Relaxed structures: amorphous SiO2/HfO2 with an oxide layer of 50% Eu and 50% Ho

Each slab has the added oxide between SiO2 below and HfO2 above. Learned potentials melted, quenched and relaxed it. DFT then relaxed only its middle, for up to 12 steps.

A slab (Eu4Hf24Ho4O108Si24), relaxed in r2SCAN:
164
Lattice="10.5 0 0 0 10.5 0 0 0 29" pbc="T T F"
O 1.267 0.123 5.127
O 0.49 7.967 5.231
O 6.557 0.323 5.321
O 2.345 2.781 5.299
O 3.813 0.568 5.439
O 9.202 10.196 5.368
O 9.549 5.747 5.62
O 5.148 8.707 5.728
Si 0.176 9.542 5.699
Si 2.338 1.19 5.756
O 1.743 5.409 5.784
O 7.135 4.186 5.945
O 4.388 4.452 6.012
Si 0.481 6.482 6.017
O 7.004 6.656 6.041
Si 5.132 10.328 5.984
Si 2.765 4.144 6.154
Si 8.097 5.47 6.321
Si 7.849 10.387 6.252
Si 6.256 7.944 6.659
Si 5.749 4.013 6.835
O 7.51 8.94 6.923
O 1.971 1.234 7.34
O 0.181 9.492 7.313
O 5.652 2.505 7.389
O 7.8 0.941 7.514
O 5.297 0.058 7.61
O 0.517 6.892 7.591
O 2.685 3.723 7.724
O 8.501 5.274 7.896
O 5.387 7.601 7.99
Si 6.307 1.23 8.161
O 5.978 4.854 8.226
Si 0.326 8.301 8.382
Si 2.272 2.344 8.47
Si 5.743 6.305 8.951
O 9.386 7.838 9.032
Si 8.669 6.354 9.147
O 0.896 2.61 9.305
O 1.511 8.507 9.421
O 3.46 2.07 9.556
O 7.153 6.674 9.624
O 6.385 1.218 9.75
O 4.651 6.203 10.15
O 9.354 5.57 10.4
Si 0.771 2.691 10.919
Si 1.981 8.413 10.957
O 3.61 8.543 10.981
Si 3.541 1.924 11.212
Si 6.154 0.668 11.277
O 1.251 4.173 11.431
O 2.276 6.653 11.412
Si 4.006 7.014 11.371
O 6.75 9.637 11.424
O 4.513 0.636 11.512
O 1.917 1.607 11.483
O 9.93 2.164 11.578
O 8.571 7.668 11.738
Si 9.083 6.153 11.903
O 1.056 9.14 11.95
O 3.946 3.131 12.164
O 6.827 1.624 12.333
Si 1.441 5.468 12.349
Si 7.815 8.933 12.433
O 8.051 5.22 12.748
O 0.015 6.137 12.678
O 4.626 6.829 12.815
Eu 0.464 0.495 13.06
O 8.876 9.949 13.11
Eu 8.335 2.882 13.208
O 2.288 5.306 13.698
O 7.116 8.262 13.75
Ho 6.47 6.12 14.008
O 2.41 1.208 14.22
O 10.082 2.245 14.313
Eu 3.761 3.219 14.44
O 2.412 8.481 14.428
Hf 3.385 6.705 14.808
Ho 3.802 10.276 14.825
O 4.727 5.239 14.931
O 7.008 3.234 15.006
Ho 8.45 9.387 15.248
O 0.055 10.114 15.301
O 5.012 1.551 15.487
O 4.93 7.999 15.594
O 7.439 0.616 15.674
Si 6.569 1.958 15.922
O 7.163 6.648 15.99
Eu 0.727 1.763 16.07
Hf 1.169 8.605 16.093
O 2.516 3.209 16.399
O 9.739 7.827 16.421
O 2.39 6.932 16.5
O 2.476 10.195 16.497
Si 5.849 7.301 16.765
O 6.747 2.36 17.54
O 4.881 6.366 17.683
Hf 8.607 6.673 17.678
O 9.583 2.107 17.814
O 9.734 5.012 17.84
O 6.759 8.233 17.802
O 7.222 5.258 18.187
O 1.403 8.629 18.18
O 1.486 1.547 18.274
Hf 2.817 3.212 18.361
Hf 8.309 3.541 18.393
O 2.047 5.164 18.447
O 3.972 1.388 18.536
Hf 2.739 10.389 18.485
Hf 2.968 6.99 18.58
O 4.07 8.913 18.67
O 4.505 3.808 19.198
O 9.605 7.097 19.35
Ho 5.784 1.762 19.511
Hf 0.037 1.686 19.648
Hf 0.411 5.151 19.637
Hf 5.733 5.302 19.61
O 9.635 10.384 19.6
Hf 5.78 8.513 19.703
Hf 0.159 8.752 19.805
O 9.594 3.512 19.968
O 4.351 6.782 20.036
O 1.588 3.354 20.096
O 6.994 3.502 20.086
O 6.571 10.295 20.098
O 1.562 6.949 20.165
O 6.944 6.953 20.194
O 1.68 10.305 20.201
O 0.445 1.652 21.79
O 5.691 1.658 21.795
O 0.437 5.156 21.793
O 5.689 5.152 21.78
O 0.438 8.646 21.795
O 5.692 8.647 21.788
O 2.969 1.65 21.988
O 8.218 1.654 21.983
O 2.963 5.152 21.982
O 8.216 5.154 21.992
O 2.966 8.65 21.983
O 8.217 8.655 21.996
Hf 1.853 3.401 22.273
Hf 7.102 3.404 22.273
Hf 1.848 6.901 22.277
Hf 7.104 6.903 22.273
Hf 1.854 10.4 22.274
Hf 7.105 10.404 22.279
Hf 4.438 1.651 23.378
Hf 9.689 1.654 23.372
Hf 4.439 5.151 23.365
Hf 9.687 5.153 23.381
Hf 4.438 8.648 23.37
Hf 9.69 8.652 23.382
O 0.482 3.404 23.745
O 5.732 3.408 23.745
O 5.731 6.898 23.741
O 0.482 10.403 23.745
O 5.731 10.401 23.746
O 3.291 3.402 23.799
O 8.54 3.402 23.802
O 0.481 6.903 23.755
O 3.29 6.901 23.797
O 8.539 6.904 23.807
O 3.291 10.399 23.801
O 8.542 10.41 23.807

A slab (Eu4Hf24Ho4O108Si24), relaxed in r2SCAN:
164
Lattice="10.5 0 0 0 10.5 0 0 0 29" pbc="T T F"
O 7.506 3.908 5.093
O 5.923 6.235 5.283
O 10.264 2.8 5.37
Si 8.931 3.667 5.879
O 4.933 3.802 5.926
Si 6.281 4.722 5.854
O 3.517 6.931 5.912
O 5.306 8.948 5.925
O 1.143 0.468 6.001
O 2.437 2.69 6.007
Si 5.055 7.336 6.148
O 4.754 1.205 6.218
O 9.44 5.187 6.189
Si 0.943 2.064 6.286
O 1.452 8.335 6.407
Si 3.985 2.627 6.555
O 1.377 5.684 6.732
Si 2.263 7.018 6.915
Si 4.836 10.209 6.883
Si 1.723 9.815 6.986
O 8.547 2.899 7.262
O 6.855 5.044 7.344
O 3.308 9.922 7.311
Si 10.419 5.594 7.41
O 5.298 7.05 7.736
O 0.447 2.175 7.856
O 3.798 2.827 8.16
O 10.167 6.987 8.187
O 5.816 10.239 8.189
Si 6.586 6.3 8.328
Si 9.658 3 8.441
O 7.691 7.498 8.393
O 1.031 9.946 8.407
O 2.628 7.058 8.495
O 10.247 4.505 8.593
Si 9.072 7.491 9.229
Si 4.532 2.579 9.634
O 6.173 2.82 9.71
Si 5.168 10.089 9.697
O 8.912 2.501 9.761
O 9.598 8.88 9.812
O 6.38 5.84 9.889
Si 3.016 7.641 9.941
O 4.204 8.77 9.937
Si 0.609 9.471 9.918
O 4.326 0.987 9.975
O 8.91 6.341 10.363
O 1.66 8.36 10.488
O 6.548 9.93 10.486
Si 7.537 2.726 10.612
O 3.857 3.648 10.674
O 3.283 6.303 10.805
Si 7.537 5.763 11.033
O 0.528 0.026 11.141
O 7.794 4.17 11.394
Si 3.467 4.92 11.627
O 7.507 1.59 11.726
Si 6.908 0.068 11.948
O 1.533 2.068 12.219
O 2.069 4.575 12.474
O 7.562 6.435 12.478
O 5.475 0.198 12.644
Si 0.959 0.605 12.585
O 8.003 9.61 12.601
O 4.647 5.235 12.707
Si 1.612 3.248 13.333
Ho 9.127 5.159 13.441
O 2.022 10.22 13.468
O 3.348 7.352 13.626
O 10.231 0.788 13.69
O 10.439 3.34 13.856
Si 4.513 6.278 13.975
Ho 7.909 8.154 14.043
O 10.03 7.013 14.096
O 5.802 7.335 14.236
Eu 4.709 9.418 14.166
Eu 1.502 8.235 14.396
O 2.475 2.845 14.578
Si 9.838 1.972 14.764
O 8.092 5.476 15.14
O 6.773 9.817 15.074
O 8.279 1.97 15.201
O 4.764 1.018 15.434
O 4.451 5.499 15.372
Eu 2.567 0.954 15.771
O 3.195 9.14 15.87
Hf 6.573 0.945 16.028
O 0.336 1.877 16.07
O 0.328 8.583 16.239
Eu 6.346 6.194 16.283
Ho 9.684 6.575 16.371
O 0.295 4.781 16.451
O 7.905 7.933 16.462
Hf 0.719 3.309 17.547
O 2.635 2.288 17.637
O 5.929 2.406 17.757
O 6.216 10.34 17.792
O 8.39 5.372 17.871
O 5.734 7.684 17.973
O 2.098 10.351 17.961
O 9.246 2.771 18.142
O 2.377 4.685 18.148
O 5.691 4.915 18.1
Ho 3.749 8.77 18.073
Hf 0.424 9.165 18.101
O 9.152 10.328 18.081
Hf 7.57 8.784 18.289
Hf 4.077 3.598 18.354
Hf 7.468 3.612 18.46
O 1.767 7.669 18.491
O 9.558 7.726 18.561
Hf 5.844 0.906 19.543
O 0.693 2.197 19.491
Hf 2.342 1.046 19.556
Hf 9.357 1.167 19.573
Hf 2.265 6.071 19.566
Hf 9.027 6.142 19.625
Hf 5.639 6.355 19.612
O 4.115 2.173 19.732
O 3.919 7.296 19.733
O 7.489 2.121 19.841
O 7.397 7.391 19.819
O 4.061 10.16 19.889
O 4.027 4.816 20.05
O 0.38 5.265 19.958
O 0.48 10.191 20.041
O 7.439 4.806 20.107
O 7.402 10.081 20.062
O 2.222 0.806 21.696
O 5.723 0.81 21.696
O 9.223 0.805 21.697
O 2.221 6.054 21.68
O 5.719 6.058 21.679
O 9.225 6.054 21.683
O 2.222 3.525 21.881
O 5.724 3.529 21.883
O 9.226 3.525 21.879
O 2.221 8.779 21.887
O 5.723 8.783 21.891
O 9.222 8.779 21.887
Hf 0.474 4.641 22.162
Hf 3.972 4.64 22.161
Hf 7.476 4.641 22.16
Hf 0.472 9.893 22.179
Hf 3.972 9.893 22.178
Hf 7.473 9.895 22.18
Hf 2.223 2.056 23.278
Hf 5.724 2.059 23.278
Hf 9.225 2.059 23.277
Hf 2.221 7.3 23.269
Hf 5.722 7.301 23.269
Hf 9.222 7.303 23.27
O 0.475 6.005 23.639
O 3.971 6.004 23.637
O 7.471 6.006 23.633
O 0.476 0.759 23.655
O 3.974 0.759 23.654
O 7.474 0.761 23.655
O 0.473 3.203 23.697
O 3.972 3.202 23.694
O 7.476 3.204 23.693
O 0.47 8.447 23.7
O 3.97 8.445 23.698
O 7.473 8.447 23.702

A slab (Eu4Hf24Ho4O108Si24), relaxed in r2SCAN:
164
Lattice="10.5 0 0 0 10.5 0 0 0 29" pbc="T T F"
O 0.204 5.249 5.108
O 2.096 7.242 5.241
O 9.776 2.42 5.363
O 7.37 8.236 5.446
O 7.091 1.838 5.508
O 10 7.893 5.464
O 4.869 7.239 5.577
O 8.949 10.359 5.572
Si 0.604 6.722 5.729
Si 10.411 3.842 5.945
Si 8.625 1.405 5.995
Si 8.78 8.806 6.045
O 4.255 3.054 6.113
Si 3.409 7.758 6.086
O 3.461 9.398 6.11
Si 6.324 7.329 6.299
Si 5.748 2.313 6.396
O 1.421 3.504 6.528
O 7.015 5.874 6.488
O 5.224 0.851 6.917
O 9.135 4.276 6.858
Si 2.862 2.906 7.035
Si 3.783 0.12 7.142
O 2.651 1.291 7.104
O 6.499 3.457 7.268
Si 7.624 4.631 7.312
O 0.657 6.54 7.346
O 8.755 1.414 7.638
O 3.221 7.095 7.564
O 8.639 8.682 7.693
O 6.136 8.044 7.762
Si 1.826 6.92 8.387
O 3.176 3.6 8.493
O 3.758 9.966 8.603
Si 7.291 8.768 8.653
O 7.843 4.937 8.876
O 7.026 10.352 8.9
Si 8.2 1.008 9.096
O 1.579 8.379 9.066
O 2.156 5.842 9.519
O 7.612 2.35 9.746
Si 2.319 4.241 9.747
Si 2.877 9.158 9.667
O 0.766 3.761 9.861
O 7.621 7.878 9.926
O 9.318 0.369 10.117
O 4.011 8.1 10.142
Si 7.712 3.926 10.197
O 2.283 9.991 10.94
O 6.305 4.097 11.038
O 9.031 4.073 11.14
O 2.965 3.908 11.201
Si 0.14 3.888 11.399
Si 7.584 7.947 11.52
Si 4.403 7.723 11.646
Si 9.332 10.491 11.704
O 4.099 6.231 11.946
O 5.992 8.057 11.918
O 7.991 9.5 11.955
O 5.071 1.767 12.083
O 0.663 2.577 12.174
O 0.727 5.22 12.248
O 0.103 9.63 12.237
O 8.356 6.811 12.281
Si 5.715 3.282 12.35
Si 1.875 9.307 12.424
O 8.905 1.272 12.572
Ho 2.712 2.221 12.643
O 3.754 8.887 12.585
Eu 5.691 10.194 12.782
O 1.617 7.754 12.9
Hf 2.763 5.342 13.038
O 7.087 3.132 13.226
O 4.537 3.947 13.275
Ho 10.143 6.986 13.378
O 2.143 0.032 13.516
Si 8.03 1.971 13.773
O 7.107 0.668 14.208
O 2.218 3.69 14.174
O 3.513 6.019 14.799
O 5.157 9.434 14.87
O 8.998 2.32 14.997
O 10.223 5.623 15.039
Si 2.258 0.436 15.143
O 3.594 1.372 15.119
O 9.301 8.183 15.24
O 0.905 1.222 15.477
Eu 0.418 3.515 15.589
Ho 4.046 3.781 15.628
Eu 9.232 0.014 15.74
O 5.85 2.563 15.833
Ho 3.99 7.833 15.813
Hf 5.693 0.582 15.87
O 2.362 9.556 16.049
O 7.323 5.737 16.196
Hf 9.102 6.541 16.398
O 7.42 0.373 16.835
O 2.237 4.311 16.979
O 10.149 4.676 17.553
O 2.615 7.363 17.623
O 5.191 7.351 17.606
O 10.479 10.417 17.602
O 4.946 0.69 17.693
O 5.063 4.237 17.757
O 0.101 7.468 17.778
Eu 6.72 2.43 17.937
Hf 1.443 9.058 17.91
Hf 6.492 5.794 18.017
Hf 1.462 5.718 18.133
O 8.132 6.944 18.292
O 8.815 2.095 18.486
O 7.631 4.345 18.94
O 2.969 9.459 19.084
O 3.015 2.226 19.269
Hf 9.51 3.882 19.348
Hf 9.675 0.542 19.366
Hf 4.223 7.627 19.372
Hf 4.163 0.577 19.458
Hf 4.004 3.88 19.468
O 2.893 5.583 19.505
Hf 9.369 7.836 19.51
O 8.414 9.513 19.503
O 0.115 5.729 19.846
O 0.45 9.211 19.828
O 5.516 2.288 19.894
O 5.486 5.969 19.872
O 5.315 9.22 19.932
O 0.22 2.293 19.968
O 4.309 0.525 21.529
O 9.561 0.526 21.528
O 4.309 4.025 21.53
O 9.56 4.024 21.525
O 4.31 7.524 21.526
O 9.559 7.531 21.527
O 1.589 0.529 21.722
O 6.839 0.523 21.727
O 1.588 4.028 21.724
O 6.837 4.022 21.724
O 1.587 7.53 21.719
O 6.838 7.526 21.725
Hf 0.474 2.278 22.01
Hf 5.723 2.272 22.014
Hf 0.474 5.78 22.007
Hf 5.724 5.774 22.012
Hf 0.471 9.28 22.008
Hf 5.723 9.275 22.013
Hf 3.057 0.526 23.113
Hf 8.311 0.524 23.115
Hf 3.06 4.027 23.115
Hf 8.311 4.024 23.111
Hf 3.057 7.528 23.11
Hf 8.31 7.527 23.113
O 1.912 2.279 23.539
O 4.354 2.275 23.487
O 7.164 2.275 23.541
O 9.605 2.278 23.483
O 1.914 5.78 23.534
O 4.356 5.779 23.486
O 7.166 5.774 23.536
O 9.606 5.779 23.48
O 1.907 9.279 23.538
O 4.348 9.275 23.481
O 7.159 9.275 23.546
O 9.602 9.28 23.483

A slab (Eu4Hf24Ho4O108Si24), relaxed in r2SCAN:
164
Lattice="10.5 0 0 0 10.5 0 0 0 29" pbc="T T F"
O 7.592 0.254 5.227
O 5.003 0.852 5.218
O 8.409 8.034 5.232
O 2.281 0.068 5.504
O 10.147 10.115 5.453
O 7.334 5.437 5.605
O 4.732 4.597 5.667
O 6.743 2.852 5.773
Si 8.635 9.6 5.755
Si 6.46 1.243 5.888
O 2.041 4.934 5.941
Si 3.574 0.929 6.016
O 3.147 2.494 5.971
O 9.927 5.965 6.038
Si 8.407 6.592 6.063
Si 6.264 4.363 6.223
Si 3.355 4.049 6.356
Si 0.918 10.482 6.402
Si 0.693 5.272 6.809
O 0.814 1.424 7.124
O 8.428 9.501 7.364
O 3.861 0.274 7.492
O 6.341 0.931 7.48
O 0.218 3.897 7.473
O 7.872 6.981 7.555
O 0.94 9.397 7.606
O 5.873 8.886 7.671
O 6.105 4.55 7.854
O 3.555 4.084 7.981
O 1.153 6.205 8.036
Si 7.405 8.448 8.06
Si 5.293 10.36 8.132
Si 0.314 2.493 8.214
O 9.287 2.164 8.608
Si 4.897 4.13 8.895
Si 0.543 9.415 9.202
O 1.271 2.515 9.53
Si 0.668 6.412 9.549
O 5.308 2.79 9.694
O 0.125 7.936 9.671
O 7.596 8.463 9.672
O 5.132 10.307 9.729
O 9.822 10.399 9.688
Si 9.032 1.286 9.947
O 10.009 5.395 9.937
O 4.608 5.291 10.036
O 1.853 9.894 10.032
O 4.062 7.89 10.063
O 7.477 1.29 10.33
O 2.025 6.229 10.43
Si 3.579 6.456 10.692
Si 4.736 9.162 10.8
Si 6.327 2.322 10.917
Si 0.942 2.43 11.124
O 9.803 2.141 11.152
Si 7.548 8.122 11.276
O 7.055 3.72 11.4
O 7.486 6.478 11.487
Ho 9.019 4.725 11.569
Si 2.055 10.175 11.628
O 6.029 8.719 11.682
O 1.825 1.286 11.832
O 1.114 3.859 11.854
O 3.688 9.862 11.871
O 5.554 1.698 12.145
O 3.984 6.389 12.237
Ho 5.837 5.381 12.281
O 8.658 8.672 12.275
O 1.151 9.296 12.563
O 10.352 5.833 13.027
Si 0.721 4.461 13.362
Ho 4.946 0.342 13.707
O 10.045 3.343 13.693
Eu 10.284 8.061 13.688
O 1.929 4.659 14.326
O 6.463 5.531 14.306
O 6.36 9.462 14.562
O 7.721 2.887 14.832
O 3.21 10.439 14.846
O 5.173 1.929 15.217
Si 9.304 3.106 15.167
O 1.663 8.249 15.306
Hf 5.966 3.701 15.438
Eu 8.005 0.043 15.548
Ho 6.433 7.45 15.451
O 8.959 8.519 15.576
Si 2.94 9.167 15.739
O 9.695 1.643 15.824
Eu 2.488 6.156 15.778
O 4.192 8.037 15.815
O 9.65 4.49 15.911
O 4.449 4.974 15.956
O 6.024 3.404 17.371
O 0.673 6.511 17.416
O 3.06 9.683 17.36
Eu 4.528 1.32 17.476
O 5.93 6.749 17.52
O 5.832 9.845 17.485
O 0.44 10.121 17.639
O 0.602 3.076 17.72
O 8.609 6.588 17.681
O 8.455 10.241 17.656
O 8.592 3.075 17.836
O 3.362 3.247 17.754
Hf 9.819 8.334 17.801
Hf 9.854 4.816 17.916
O 3.343 6.553 17.865
Hf 9.909 1.417 18.029
Hf 4.577 4.859 18.041
Hf 4.627 8.293 18.086
O 6.085 1.405 19.119
Hf 1.968 3.068 19.197
Hf 7.203 3.114 19.211
Hf 1.849 6.561 19.242
Hf 7.267 6.618 19.193
Hf 1.857 10.082 19.168
Hf 7.128 10.132 19.191
O 0.753 8.275 19.295
O 0.796 4.865 19.416
O 6.075 4.896 19.402
O 3.268 1.185 19.47
O 0.789 1.32 19.504
O 6.051 8.334 19.527
O 8.594 8.402 19.514
O 8.581 4.896 19.64
O 3.303 8.43 19.646
O 8.562 1.316 19.676
O 3.311 4.848 19.698
O 2.169 3.1 21.286
O 7.417 3.104 21.297
O 2.166 6.604 21.29
O 7.413 6.606 21.303
O 2.164 10.096 21.286
O 7.412 10.099 21.299
O 4.698 3.1 21.487
O 9.945 3.102 21.491
O 4.696 6.6 21.484
O 9.942 6.601 21.491
O 4.693 10.097 21.492
O 9.941 10.097 21.495
Hf 3.584 1.348 21.769
Hf 8.832 1.349 21.781
Hf 3.582 4.849 21.769
Hf 8.83 4.85 21.784
Hf 3.579 8.348 21.772
Hf 8.826 8.35 21.785
Hf 0.922 3.098 22.875
Hf 6.167 3.098 22.881
Hf 0.917 6.598 22.877
Hf 6.162 6.599 22.884
Hf 0.921 10.096 22.876
Hf 6.166 10.097 22.884
O 2.215 1.346 23.24
O 2.216 4.845 23.243
O 10.275 1.349 23.304
O 5.02 1.35 23.303
O 7.462 1.351 23.252
O 7.462 4.846 23.258
O 5.019 4.852 23.301
O 10.274 4.852 23.305
O 5.019 8.346 23.303
O 10.273 8.346 23.308
O 2.215 8.351 23.25
O 7.462 8.354 23.264

A slab (Eu4Hf24Ho4O108Si24), relaxed in r2SCAN:
164
Lattice="10.5 0 0 0 10.5 0 0 0 29" pbc="T T F"
O 1.678 7.81 5.065
O 2.26 10.498 5.298
O 1.025 2.388 5.508
O 9.948 6.637 5.53
O 1.518 5.007 5.563
O 4.038 8.484 5.717
O 7.526 5.428 5.836
Si 1.042 6.544 5.847
Si 2.509 8.99 5.823
Si 2.102 1.363 6.173
O 3.497 2.172 6.163
O 5.747 3.474 6.238
O 5.216 6.1 6.198
O 5.687 0.768 6.323
Si 0.705 3.779 6.282
O 9.637 4.157 6.256
Si 9.001 5.64 6.385
Si 6.244 4.941 6.684
Si 4.938 7.596 6.726
Si 4.978 2.168 6.777
O 6.199 8.6 6.998
O 1.365 6.654 7.446
O 2.074 9.091 7.376
Si 6.011 10.142 7.464
O 1.629 1.094 7.721
O 0.963 3.523 7.885
O 8.922 6.267 7.877
O 7.383 0.137 8.132
O 4.189 7.248 8.094
O 9.574 1.588 8.181
O 6.573 4.87 8.291
O 4.911 2.234 8.421
Si 1.471 7.997 8.371
Si 0.591 2.062 8.525
O 4.709 10.22 8.49
O 10.448 8.305 8.798
Si 8.236 1.189 9
O 7.344 2.521 9.249
Si 9.382 7.103 9.213
Si 4.599 1.026 9.417
Si 3.647 6.793 9.53
Si 6.834 4.007 9.638
O 3.244 5.199 9.715
O 2.362 7.765 9.701
O 1.144 1.835 10.019
O 8.121 7.727 10.015
O 10.126 6.029 10.213
O 8.659 0.604 10.402
O 5.486 3.978 10.523
O 7.92 4.749 10.54
O 4.795 6.683 10.704
O 4.486 1.077 10.932
Si 4.357 5.053 10.946
O 10.104 3.459 11.065
Si 9.405 4.899 11.133
Si 0.669 2.314 11.492
Si 7.727 8.295 11.517
O 6.392 9.171 11.534
Si 9.004 0.279 11.949
O 9.049 9.157 12.008
O 10.477 1 12.238
O 3.894 4.915 12.442
O 1.753 2.801 12.543
O 7.501 7.099 12.606
O 9.379 5.286 12.7
O 2.707 9.976 12.679
Eu 5.005 10.257 12.785
O 7.978 0.886 12.99
O 1.997 7.162 13.213
Si 8.148 5.944 13.593
Si 2.44 8.645 13.608
Eu 2.02 4.914 13.769
O 6.843 4.997 13.862
Ho 5.022 6.306 14.016
O 4.051 8.437 14.148
Ho 1.639 1.131 14.206
O 5.96 0.35 14.749
O 1.552 9.391 14.822
O 8.748 6.411 14.985
Ho 8.162 0.746 15.094
O 3.783 4.969 15.104
O 1.363 3.242 15.193
O 3.474 1.022 15.407
O 10.438 0.883 15.624
O 8.465 2.821 15.729
O 8.734 9.221 15.679
O 6.09 6.986 15.761
Si 5.022 0.94 15.943
Eu 6.809 4.331 16.123
O 5.446 2.443 16.299
O 1.689 7.335 16.42
Hf 7.853 7.483 16.542
Eu 3.533 8.664 16.453
Hf 0.181 9.448 16.52
Hf 10.355 2.89 16.581
Ho 3.301 3.296 16.742
O 5.125 10.354 17.169
O 10.318 4.772 17.261
O 9.889 7.865 17.499
O 7.899 5.654 17.57
O 1.423 2.44 17.697
O 1.89 9.624 17.735
O 2.549 5.037 17.76
O 5.261 4.508 17.91
Hf 0.881 6.33 17.896
O 9.539 10.357 18.17
O 4.421 7.909 18.338
O 7.283 8.477 18.257
O 9.115 2.726 18.415
Hf 4.01 5.944 18.701
O 3.709 2.462 18.983
Hf 5.885 9.89 19.041
O 6.398 1.377 19.138
Hf 9.006 4.738 19.068
O 2.2 6.997 19.303
O 9.742 6.572 19.442
Hf 9.151 8.497 19.416
Hf 5.527 3.163 19.545
Hf 9.152 1.151 19.616
Hf 1.769 2.813 19.644
Hf 2.329 8.93 19.591
O 0.49 4.337 19.965
O 7.312 4.289 20.028
O 4.067 9.881 20.043
O 0.494 1.432 20.123
O 0.418 9.298 20.091
O 7.75 9.967 20.128
O 4.107 4.702 20.192
O 2.215 3.147 21.725
O 5.717 3.148 21.726
O 9.217 3.149 21.728
O 2.217 8.398 21.714
O 5.714 8.4 21.715
O 9.217 8.403 21.713
O 2.216 0.424 21.909
O 5.716 0.424 21.912
O 9.216 0.429 21.91
O 2.217 5.671 21.92
O 5.718 5.672 21.918
O 9.217 5.674 21.908
Hf 0.466 4.557 22.209
Hf 3.966 4.558 22.21
Hf 7.467 4.557 22.21
Hf 0.466 9.809 22.196
Hf 3.965 9.808 22.194
Hf 7.466 9.811 22.195
Hf 2.216 1.89 23.304
Hf 5.716 1.89 23.306
Hf 9.217 1.89 23.308
Hf 2.217 7.146 23.301
Hf 5.718 7.147 23.301
Hf 9.217 7.145 23.295
O 0.466 0.741 23.727
O 3.965 0.741 23.725
O 7.466 0.741 23.729
O 0.467 3.183 23.681
O 3.965 3.183 23.679
O 7.465 3.183 23.683
O 0.462 5.996 23.73
O 3.967 5.996 23.733
O 7.47 5.997 23.73
O 0.465 8.436 23.667
O 3.964 8.437 23.668
O 7.463 8.436 23.664

A slab (Eu4Hf24Ho4O108Si24), relaxed in r2SCAN:
164
Lattice="10.5 0 0 0 10.5 0 0 0 29" pbc="T T F"
O 0.426 2.668 5.12
O 3.056 2.138 5.242
O 5.72 2.302 5.185
O 8.345 2.953 5.272
O 6.562 4.777 5.751
Si 6.883 3.196 5.88
Si 4.426 1.811 6.033
Si 9.728 3.36 5.981
Si 1.737 2.535 6.076
O 10.031 4.957 6.106
O 4.343 6.039 6.075
O 3.531 8.483 6.153
O 1.696 6.511 6.254
O 4.562 0.267 6.409
Si 3.181 6.99 6.655
O 1.871 3.975 6.844
Si 5.746 5.693 6.8
Si 0.891 5.282 6.946
O 1.403 1.349 7.152
O 6.633 6.939 7.288
Si 4.098 9.515 7.276
O 4.299 2.592 7.456
O 6.863 2.815 7.475
O 9.836 2.84 7.535
O 9.449 0.381 8.01
Si 0.095 1.511 8.107
O 5.412 4.876 8.161
O 5.341 8.984 8.165
Si 5.512 3.273 8.275
O 3.284 7.019 8.29
O 7.892 8.933 8.337
O 2.936 9.624 8.428
O 0.522 5.616 8.484
Si 6.588 8.017 8.492
Si 8.369 10.275 9.106
O 1.004 8.091 9.183
Si 2.61 8.254 9.192
O 7.1 0.761 9.377
O 0.68 1.834 9.585
Si 0.454 6.62 9.692
O 5.507 2.776 9.793
O 6.355 7.312 9.89
Si 6.21 1.47 10.549
Ho 4.991 5.917 10.521
O 3.335 8.081 10.624
O 8.955 10.011 10.596
O 9.693 6.733 10.671
O 1.485 6.238 10.898
O 4.997 0.435 11.019
Si 0.822 1.924 11.194
O 0.583 0.405 11.724
O 10.253 3.092 11.665
O 6.081 4.848 11.774
O 6.992 1.869 11.867
O 2.228 2.342 11.889
Si 0.295 6.984 12.012
Si 9.779 9.966 12.002
Si 3.171 7.85 12.249
O 10.117 8.443 12.371
Si 4.663 0.097 12.565
O 4.039 6.513 12.552
O 3.582 9.341 12.771
O 1.724 7.516 12.921
Si 10.281 4.026 12.996
O 0.083 5.658 12.977
O 9.165 0.116 13.363
O 3.975 1.317 13.412
Si 2.567 2.408 13.545
O 5.833 10.14 13.57
O 8.856 3.964 13.712
Ho 5.524 4.746 13.701
O 1.099 3.586 13.84
Eu 7.308 1.225 13.89
O 3.518 3.777 13.898
Ho 2.21 5.561 14.109
O 1.858 1.321 14.6
O 6.718 3.33 14.858
O 5.811 6.52 15.06
Si 8.298 3.605 15.222
O 3.231 7.503 15.153
Eu 3.385 10.063 15.168
O 9.698 7.343 15.32
Ho 10.314 0.497 15.385
O 8.911 2.131 15.483
Si 4.622 7.252 15.95
Eu 7.621 7.714 16.034
O 1.371 9.397 15.967
O 1.654 5.615 16.199
O 5.289 8.749 16.241
O 8.619 9.811 16.204
O 8.6 4.766 16.262
Hf 0.678 7.468 16.399
O 3.79 0.496 17.17
O 4.377 6.257 17.229
O 10.382 0.828 17.808
O 6.953 0.707 18.028
O 0.019 3.571 18.038
O 7.086 6.115 17.954
O 10.404 6.126 17.958
O 10.445 8.611 18.005
O 6.961 3.563 18.145
O 3.526 3.821 18.074
Hf 1.638 4.767 18.074
O 7.125 8.685 18.073
O 3.569 8.679 18.157
Hf 5.27 9.979 18.158
Eu 1.813 10.091 18.202
Hf 8.709 10.136 18.227
Hf 8.746 4.813 18.307
Hf 5.388 4.875 18.343
O 1.965 6.328 19.289
O 5.028 1.101 19.532
Hf 6.941 2.115 19.541
Hf 10.474 2.194 19.516
O 1.853 1.27 19.593
Hf 3.49 2.432 19.612
Hf 7.067 7.42 19.614
Hf 10.494 7.424 19.623
O 8.745 1.089 19.744
Hf 3.569 7.48 19.652
O 5.25 6.277 19.774
O 8.77 6.276 19.834
O 8.788 3.575 19.996
O 1.733 3.713 20.02
O 8.821 8.829 20.004
O 5.343 8.86 20.002
O 5.257 3.611 20.054
O 1.728 8.739 20.086
O 0.018 2.444 21.69
O 3.52 2.444 21.686
O 7.027 2.442 21.69
O 0.017 7.696 21.679
O 3.519 7.697 21.68
O 7.023 7.691 21.682
O 0.015 4.97 21.882
O 3.517 4.969 21.883
O 7.02 4.969 21.882
O 0.017 10.223 21.873
O 3.521 10.223 21.876
O 7.02 10.219 21.871
Hf 1.765 3.855 22.172
Hf 5.268 3.857 22.174
Hf 8.768 3.852 22.177
Hf 1.767 9.108 22.16
Hf 5.269 9.106 22.163
Hf 8.768 9.102 22.16
Hf 0.017 1.187 23.269
Hf 3.52 1.191 23.268
Hf 7.021 1.185 23.269
Hf 0.016 6.444 23.265
Hf 3.516 6.445 23.266
Hf 7.019 6.442 23.268
O 1.77 2.482 23.643
O 5.267 2.483 23.643
O 1.765 7.736 23.632
O 5.264 7.737 23.638
O 8.768 7.734 23.638
O 1.768 0.041 23.688
O 5.273 0.041 23.692
O 8.767 0.036 23.689
O 8.769 2.479 23.651
O 1.765 5.295 23.696
O 5.268 5.297 23.695
O 8.766 5.293 23.699
